Relaxed structures from a DFT study of Zn on Ga's site at the Ga core of the 30° Shockley partial in GaAs (F-43m)

They can include metastable forms and reference structures, such as a clean host or a free molecule. Learned potentials proposed many of the starting structures, and made any amorphous part.

The defect in the dipole's cell (As288Ga287Zn, charge -1), relaxed in r2SCAN:
576
Lattice="21.4436 -19.6645 0.9696 20.3312 19.6645 -0.8532 0 0 16.0337" pbc="T T T"
As 12.493 9.398 -0.36
Ga 28.729 10.239 -0.284
As 17.193 6.128 -0.187
Ga 19.511 6.941 -0.15
Ga 26.455 6.953 -0.191
As 19.489 9.396 -0.166
As 26.429 9.4 -0.202
Ga 14.825 10.211 -0.24
Ga 21.805 10.214 -0.155
As 14.85 12.675 -0.218
As 21.912 2.853 -0.066
Ga 17.249 3.672 -0.122
Ga 24.211 3.675 -0.082
As 24.153 6.127 -0.144
As 21.811 12.668 -0.124
Ga 17.182 13.487 -0.141
Ga 24.125 13.492 -0.146
As 17.242 15.943 -0.063
As 24.157 15.944 -0.073
Ga 15.158 0.39 0.039
Ga 22.038 0.401 0.049
Ga 19.575 16.777 -0.027
As 12.896 -0.438 0.066
Ga 12.954 -2.891 0.264
Ga 26.844 -2.871 0.257
As 29.289 -6.948 0.409
As 31.633 -3.603 0.419
Ga 10.731 -6.25 0.469
Ga 31.617 -6.086 0.506
As 10.718 -3.845 0.472
As 8.4 -6.996 0.602
Ga 6.131 -2.872 0.738
Ga 33.99 -2.806 0.842
As 6.212 -0.41 0.926
Ga 3.955 0.419 0.967
As 41.179 -0.422 1.088
Ga 38.897 0.417 1.132
As 34.137 -0.354 1.219
As 4.227 2.874 1.207
Ga 6.596 3.662 1.287
As 6.642 6.13 1.376
Ga 34.484 3.753 1.491
As 34.529 6.192 1.53
Ga 8.987 6.917 1.55
Ga 11.327 10.242 1.618
As 11.415 2.791 1.674
As 32.181 3.009 1.679
As 13.686 6.118 1.717
Ga 29.896 7.028 1.692
As 29.89 9.457 1.705
Ga 13.728 3.654 1.788
As 27.617 6.146 1.807
Ga 16.011 6.937 1.8
As 15.999 9.397 1.777
As 22.962 9.393 1.846
Ga 18.323 10.211 1.834
Ga 25.271 10.214 1.812
As 25.267 12.66 1.842
As 9.512 -0.611 1.943
As 18.434 2.855 1.907
As 25.376 2.859 1.929
Ga 20.741 3.671 1.925
Ga 27.668 3.693 1.873
As 20.68 6.125 1.864
Ga 22.99 6.942 1.86
As 18.34 12.669 1.865
Ga 20.662 13.49 1.889
As 30.024 -0.411 2.006
Ga 11.702 0.357 2.048
As 20.71 15.944 1.966
Ga 23.031 16.779 1.955
As 16.294 -0.417 2.079
As 23.203 -0.422 2.071
Ga 18.583 0.405 2.054
Ga 25.489 0.407 2.053
As 18.723 -16.787 2.193
Ga 21.042 -15.958 2.169
As 21.108 -13.503 2.247
As 21.04 -3.687 2.192
Ga 16.403 -2.868 2.202
Ga 23.348 -2.874 2.202
Ga 16.501 -12.662 2.304
Ga 23.431 -12.687 2.263
As 16.505 -10.215 2.329
As 23.45 -10.23 2.29
Ga 18.814 -9.403 2.287
Ga 25.776 -9.421 2.339
As 18.79 -6.953 2.27
As 25.765 -6.962 2.312
Ga 14.159 -6.145 2.336
Ga 21.1 -6.139 2.258
As 14.112 -3.698 2.274
As 28.044 -3.686 2.299
Ga 30.361 -2.828 2.341
Ga 28.089 -6.145 2.385
Ga 32.156 0.663 2.359
As 30.449 -10.267 2.483
Ga 11.881 -9.429 2.457
As 11.87 -6.998 2.477
As 32.791 -6.943 2.541
Ga 9.554 -2.963 2.459
Ga 7.241 -6.186 2.627
Ga 35.131 -6.155 2.745
As 7.253 -3.752 2.694
As 35.186 -3.693 2.82
Ga 37.543 -2.891 2.92
Ga 7.531 0.382 2.927
As 2.819 -0.421 2.96
Ga 0.544 0.419 3.009
As 37.774 -0.435 3.124
Ga 35.498 0.376 3.185
As 7.788 2.828 3.297
As 35.617 2.859 3.439
Ga 10.165 3.581 3.602
As 10.162 6.071 3.587
Ga 33.381 7.005 3.552
As 12.495 9.4 3.647
Ga 31.081 3.861 3.696
As 31.052 6.273 3.686
Ga 12.49 6.921 3.694
Ga 28.734 10.245 3.73
As 14.932 2.845 3.834
As 17.19 6.125 3.822
Ga 26.458 6.96 3.814
As 19.489 9.396 3.843
As 26.432 9.407 3.808
Ga 14.826 10.212 3.768
As 14.849 12.676 3.789
As 21.916 2.855 3.943
As 28.842 2.87 3.861
Ga 17.246 3.668 3.889
Ga 24.214 3.677 3.924
As 24.156 6.13 3.866
Ga 19.508 6.94 3.859
Ga 21.805 10.215 3.853
As 21.815 12.67 3.885
Ga 17.182 13.485 3.872
Ga 24.13 13.494 3.863
As 24.17 15.947 3.935
Ga 28.914 0.393 4.03
As 17.238 15.942 3.954
Ga 19.57 16.775 3.986
As 12.807 -0.441 4.111
As 19.762 -0.416 4.069
As 26.634 -0.421 4.085
Ga 15.097 0.395 4.061
Ga 22.053 0.404 4.064
As 22.186 -16.784 4.163
Ga 17.581 -15.957 4.215
Ga 24.523 -15.96 4.184
As 17.575 -3.687 4.209
As 24.53 -3.693 4.228
Ga 19.873 -2.867 4.185
As 17.644 -13.501 4.289
As 24.589 -13.502 4.268
Ga 19.957 -12.681 4.259
Ga 26.926 -12.697 4.338
As 19.97 -10.226 4.288
Ga 15.351 -9.399 4.343
Ga 22.287 -9.412 4.29
As 15.328 -6.955 4.33
As 22.268 -6.957 4.271
Ga 17.63 -6.136 4.274
Ga 24.587 -6.148 4.3
Ga 12.943 -2.888 4.276
Ga 26.844 -2.868 4.266
As 13.051 -10.229 4.434
As 26.952 -10.231 4.355
As 29.297 -6.941 4.413
As 31.655 -3.588 4.41
Ga 29.287 -9.419 4.462
Ga 10.699 -6.162 4.483
Ga 31.625 -6.076 4.505
As 10.663 -3.72 4.488
As 8.393 -6.983 4.615
Ga 6.16 -2.895 4.741
Ga 34.039 -2.854 4.829
As 6.306 -0.433 4.895
Ga 32.256 0.659 4.856
Ga 4.024 0.412 4.96
As 41.167 -0.425 5.114
As 34.381 -0.432 5.216
Ga 38.891 0.418 5.162
As 4.239 2.872 5.21
Ga 6.602 3.668 5.288
As 6.645 6.134 5.379
Ga 34.518 3.769 5.459
As 34.543 6.202 5.53
As 32.238 2.984 5.639
Ga 8.99 6.916 5.558
Ga 11.327 10.243 5.624
As 11.394 2.793 5.682
As 13.681 6.112 5.728
Ga 29.901 7.023 5.712
As 29.893 9.453 5.722
Ga 13.72 3.644 5.802
Ga 27.67 3.695 5.842
As 27.619 6.147 5.813
Ga 16.006 6.934 5.809
As 15.998 9.394 5.785
Ga 18.322 10.209 5.843
Ga 25.269 10.212 5.822
As 18.436 2.857 5.915
As 25.38 2.86 5.937
Ga 20.742 3.673 5.933
As 20.68 6.126 5.872
Ga 22.989 6.943 5.866
As 22.96 9.393 5.855
As 18.341 12.666 5.874
As 25.264 12.658 5.855
Ga 20.663 13.489 5.897
As 30.263 -0.345 5.998
As 20.713 15.944 5.974
Ga 23.035 16.782 5.96
As 16.306 -0.42 6.063
As 23.214 -0.419 6.093
Ga 11.589 0.36 6.089
Ga 18.59 0.406 6.05
Ga 25.505 0.408 6.077
As 18.724 -16.784 6.2
Ga 21.044 -15.955 6.179
As 21.046 -3.684 6.204
Ga 16.405 -2.871 6.203
Ga 23.355 -2.871 6.213
As 21.109 -13.499 6.256
Ga 16.514 -12.655 6.306
Ga 23.433 -12.681 6.272
As 16.51 -10.21 6.337
As 23.455 -10.222 6.298
Ga 18.819 -9.398 6.296
Ga 25.783 -9.412 6.347
As 25.778 -6.95 6.319
As 18.794 -6.949 6.281
Ga 14.162 -6.149 6.338
Ga 21.104 -6.136 6.268
As 14.115 -3.702 6.275
As 28.076 -3.663 6.298
Ga 30.397 -2.788 6.327
Ga 11.883 -9.432 6.445
As 11.871 -7.002 6.449
Ga 28.106 -6.128 6.388
As 30.45 -10.267 6.491
As 32.79 -6.941 6.546
Ga 7.237 -6.189 6.645
Ga 9.538 -2.968 6.557
As 7.239 -3.757 6.725
Ga 35.133 -6.168 6.76
As 35.188 -3.707 6.84
Ga 37.539 -2.889 6.938
As 2.841 -0.417 6.947
As 9.571 -0.603 7.021
Ga 0.564 0.419 7.006
Ga 7.394 0.396 6.959
As 37.754 -0.428 7.163
Ga 35.495 0.456 7.209
As 7.763 2.832 7.306
As 35.624 2.906 7.443
Ga 10.155 3.572 7.619
As 10.157 6.064 7.598
Ga 33.386 7.006 7.553
Ga 31.079 3.768 7.653
As 31.077 6.206 7.683
Ga 12.485 6.92 7.703
As 12.492 9.399 7.655
Ga 28.728 10.24 7.74
As 14.939 2.842 7.842
As 17.192 6.129 7.83
Ga 26.455 6.952 7.822
As 26.429 9.399 7.816
Ga 14.826 10.206 7.778
As 14.852 12.669 7.802
As 28.824 2.895 7.864
Ga 17.247 3.673 7.896
Ga 24.213 3.678 7.93
As 24.152 6.129 7.873
Ga 19.509 6.942 7.867
As 19.488 9.397 7.852
Ga 21.804 10.215 7.863
As 21.811 12.669 7.895
Ga 17.183 13.484 7.88
Ga 24.124 13.493 7.873
As 24.156 15.944 7.946
Ga 29.026 0.454 7.972
As 21.915 2.854 7.951
As 17.244 15.942 7.964
Ga 19.578 16.775 7.996
As 12.893 -0.438 8.083
As 19.747 -0.415 8.08
As 26.732 -0.41 8.076
Ga 15.154 0.391 8.056
Ga 22.041 0.402 8.074
As 22.19 -16.783 8.171
Ga 24.528 -15.961 8.19
Ga 17.603 -15.946 8.227
As 17.568 -3.684 8.219
As 24.551 -3.681 8.235
Ga 19.868 -2.866 8.193
As 17.649 -13.492 8.298
As 24.59 -13.502 8.273
Ga 19.964 -12.675 8.269
Ga 26.928 -12.702 8.346
As 19.976 -10.22 8.296
Ga 22.293 -9.406 8.299
As 15.321 -6.955 8.34
As 22.278 -6.95 8.279
Ga 17.625 -6.135 8.283
Ga 24.599 -6.138 8.307
Ga 12.953 -2.891 8.281
Ga 26.873 -2.864 8.27
As 13.04 -10.221 8.44
As 26.953 -10.234 8.364
Ga 15.347 -9.401 8.351
As 29.294 -6.942 8.422
As 31.636 -3.602 8.417
Ga 29.285 -9.421 8.469
Ga 10.73 -6.25 8.487
Ga 31.623 -6.092 8.516
As 10.717 -3.845 8.489
As 8.399 -6.995 8.624
Ga 6.13 -2.87 8.757
Ga 33.999 -2.89 8.833
As 6.211 -0.409 8.947
Ga 3.954 0.42 8.99
As 41.191 -0.425 9.121
As 34.29 -0.426 9.17
Ga 38.916 0.421 9.173
As 4.226 2.875 9.225
Ga 6.595 3.662 9.304
As 6.641 6.13 9.393
Ga 34.549 3.777 9.485
As 34.54 6.208 9.54
Ga 32.225 0.667 9.629
Ga 8.986 6.916 9.567
Ga 11.325 10.24 9.634
As 11.415 2.791 9.691
As 32.227 3.049 9.693
As 13.685 6.119 9.734
Ga 29.91 7.002 9.703
As 29.897 9.437 9.72
Ga 13.727 3.655 9.805
As 27.622 6.146 9.82
Ga 16.009 6.938 9.819
As 15.998 9.398 9.798
Ga 25.27 10.213 9.828
As 18.433 2.856 9.922
As 25.38 2.858 9.94
Ga 20.739 3.673 9.94
Ga 27.664 3.697 9.875
As 20.678 6.126 9.88
Ga 22.987 6.943 9.876
As 22.961 9.394 9.863
Ga 18.322 10.211 9.853
As 18.338 12.669 9.886
As 25.267 12.659 9.859
Ga 20.66 13.489 9.909
As 9.513 -0.612 9.959
As 20.709 15.944 9.989
Ga 23.03 16.779 9.975
As 16.291 -0.418 10.095
As 23.237 -0.417 10.081
As 30.14 -0.403 10.088
Ga 11.701 0.357 10.065
Ga 18.578 0.405 10.07
Ga 25.537 0.407 10.06
As 18.73 -16.781 10.215
Ga 21.05 -15.954 10.189
As 21.049 -3.683 10.207
Ga 16.402 -2.869 10.218
Ga 23.36 -2.869 10.216
As 21.111 -13.498 10.265
Ga 16.517 -12.655 10.318
Ga 23.436 -12.683 10.28
As 16.51 -10.21 10.344
As 23.456 -10.224 10.307
Ga 18.82 -9.398 10.303
As 25.776 -6.952 10.329
As 18.795 -6.948 10.286
Ga 21.106 -6.135 10.274
As 14.111 -3.7 10.29
As 28.074 -3.671 10.317
Ga 25.782 -9.414 10.356
Ga 14.158 -6.148 10.352
Ga 28.104 -6.137 10.403
Ga 30.414 -2.861 10.381
As 30.448 -10.267 10.5
Ga 11.883 -9.434 10.471
As 11.87 -7.003 10.492
Ga 9.555 -2.962 10.476
As 32.787 -6.944 10.56
Ga 7.24 -6.184 10.646
As 7.253 -3.751 10.712
Ga 35.129 -6.166 10.765
As 35.177 -3.704 10.845
Ga 37.529 -2.89 10.94
Ga 7.533 0.382 10.943
As 2.818 -0.421 10.985
Ga 0.543 0.419 11.041
As 37.724 -0.425 11.141
Ga 35.461 0.453 11.238
As 7.788 2.829 11.314
As 35.615 2.907 11.475
Ga 10.165 3.582 11.619
As 10.162 6.071 11.604
Ga 33.387 6.998 11.573
As 31.067 6.229 11.696
Ga 12.489 6.922 11.711
As 12.493 9.401 11.666
Ga 28.737 10.237 11.742
Ga 31.052 3.805 11.753
As 17.19 6.125 11.839
Ga 26.458 6.959 11.83
As 26.433 9.405 11.822
Ga 14.823 10.216 11.789
As 14.843 12.682 11.816
As 14.931 2.845 11.85
As 28.811 2.883 11.887
Ga 17.246 3.668 11.905
Ga 24.212 3.678 11.937
As 24.156 6.129 11.879
Ga 19.507 6.94 11.876
As 19.489 9.395 11.86
Ga 21.805 10.214 11.871
As 21.815 12.668 11.902
Ga 17.176 13.49 11.889
Ga 24.131 13.493 11.88
As 21.915 2.854 11.955
As 17.227 15.949 11.975
As 24.172 15.946 11.952
Ga 19.562 16.777 12.005
As 12.807 -0.442 12.127
As 19.763 -0.416 12.076
As 26.684 -0.42 12.094
Ga 15.096 0.395 12.077
Ga 22.055 0.403 12.065
Ga 28.964 0.439 12.103
As 22.185 -16.784 12.186
Ga 24.522 -15.96 12.203
Ga 17.597 -15.947 12.239
As 17.575 -3.688 12.224
As 24.54 -3.688 12.243
Ga 19.874 -2.868 12.198
As 17.646 -13.492 12.31
As 24.587 -13.502 12.286
Ga 19.961 -12.677 12.278
As 19.972 -10.222 12.305
Ga 22.29 -9.409 12.307
As 15.327 -6.958 12.346
As 22.272 -6.953 12.287
Ga 17.63 -6.137 12.289
Ga 24.592 -6.145 12.317
Ga 12.943 -2.889 12.293
Ga 26.859 -2.873 12.288
Ga 26.925 -12.699 12.355
As 13.048 -10.235 12.449
As 26.95 -10.233 12.373
Ga 15.35 -9.403 12.36
As 29.292 -6.947 12.435
Ga 29.284 -9.424 12.479
Ga 10.7 -6.166 12.498
Ga 31.621 -6.093 12.533
As 10.664 -3.724 12.503
As 31.649 -3.608 12.459
As 8.395 -6.989 12.629
Ga 6.161 -2.894 12.758
Ga 34.023 -2.85 12.849
As 6.309 -0.433 12.912
Ga 4.028 0.412 12.978
As 41.134 -0.421 13.133
As 34.247 -0.413 13.161
Ga 38.845 0.416 13.193
As 4.241 2.871 13.228
Ga 6.603 3.667 13.305
As 6.645 6.133 13.397
Ga 34.502 3.792 13.513
As 34.542 6.219 13.56
Ga 8.989 6.915 13.575
Ga 11.326 10.241 13.645
Zn 32.197 0.656 13.671
As 11.395 2.794 13.698
As 32.22 3.023 13.706
As 13.681 6.112 13.744
Ga 29.907 7.007 13.727
As 29.895 9.441 13.73
Ga 13.721 3.645 13.818
As 27.616 6.151 13.829
Ga 16.006 6.934 13.826
As 15.997 9.395 13.803
Ga 25.27 10.21 13.837
As 18.437 2.855 13.93
As 25.368 2.857 13.95
Ga 20.743 3.672 13.948
Ga 27.65 3.703 13.892
As 20.68 6.124 13.887
Ga 22.99 6.941 13.883
As 22.962 9.392 13.871
Ga 18.322 10.21 13.859
As 18.34 12.668 13.889
As 25.265 12.656 13.87
Ga 20.662 13.489 13.913
As 20.713 15.945 13.988
Ga 23.034 16.782 13.975
As 16.307 -0.421 14.077
As 23.204 -0.422 14.091
As 30.137 -0.407 14.113
Ga 11.592 0.36 14.106
Ga 18.591 0.405 14.062
Ga 25.492 0.404 14.073
As 18.715 -16.787 14.228
Ga 21.038 -15.958 14.2
As 21.043 -3.686 14.218
Ga 16.405 -2.872 14.219
Ga 23.351 -2.873 14.225
As 21.104 -13.502 14.275
Ga 23.428 -12.685 14.29
Ga 16.515 -12.649 14.331
As 23.449 -10.229 14.316
Ga 18.819 -9.397 14.314
As 25.766 -6.963 14.338
As 18.792 -6.948 14.297
Ga 21.102 -6.137 14.284
As 14.115 -3.703 14.292
As 28.052 -3.691 14.328
As 16.51 -10.206 14.356
Ga 25.776 -9.422 14.365
Ga 14.161 -6.15 14.354
Ga 28.09 -6.149 14.413
Ga 30.37 -2.837 14.384
As 30.449 -10.268 14.51
Ga 11.882 -9.436 14.463
As 11.871 -7.005 14.465
As 32.786 -6.944 14.573
Ga 9.539 -2.97 14.572
Ga 7.239 -6.191 14.658
As 7.241 -3.759 14.74
Ga 35.122 -6.148 14.783
As 35.162 -3.683 14.875
Ga 37.516 -2.88 14.957
As 9.574 -0.605 15.032
As 2.837 -0.417 14.958
Ga 0.558 0.418 15.016
Ga 7.397 0.396 14.975
As 37.662 -0.416 15.181
Ga 35.363 0.439 15.247
As 7.765 2.831 15.323
As 35.594 2.896 15.48
Ga 10.156 3.572 15.636
As 10.157 6.064 15.616
Ga 33.373 7.007 15.587
Ga 31.059 3.787 15.718
As 31.059 6.221 15.717
Ga 12.486 6.92 15.72
As 14.941 2.842 15.858
As 28.805 2.887 15.888
Ga 28.907 0.435 16.025
As 19.744 -0.417 16.092
As 26.639 -0.421 16.096
As 22.189 -16.786 16.187
Ga 17.575 -15.955 16.249
Ga 24.527 -15.963 16.206
As 17.566 -3.685 16.235
Ga 19.867 -2.868 16.209
As 17.639 -13.499 16.319
As 24.589 -13.504 16.29
Ga 19.954 -12.682 16.288
As 19.969 -10.226 16.314
Ga 22.286 -9.413 16.317
As 22.268 -6.958 16.296
Ga 17.624 -6.135 16.3
Ga 24.586 -6.148 16.325
As 24.53 -3.693 16.252
Ga 26.927 -12.704 16.363
As 26.95 -10.237 16.382
Ga 15.344 -9.401 16.371
As 15.319 -6.955 16.357
As 13.037 -10.219 16.462
Ga 29.283 -9.423 16.488
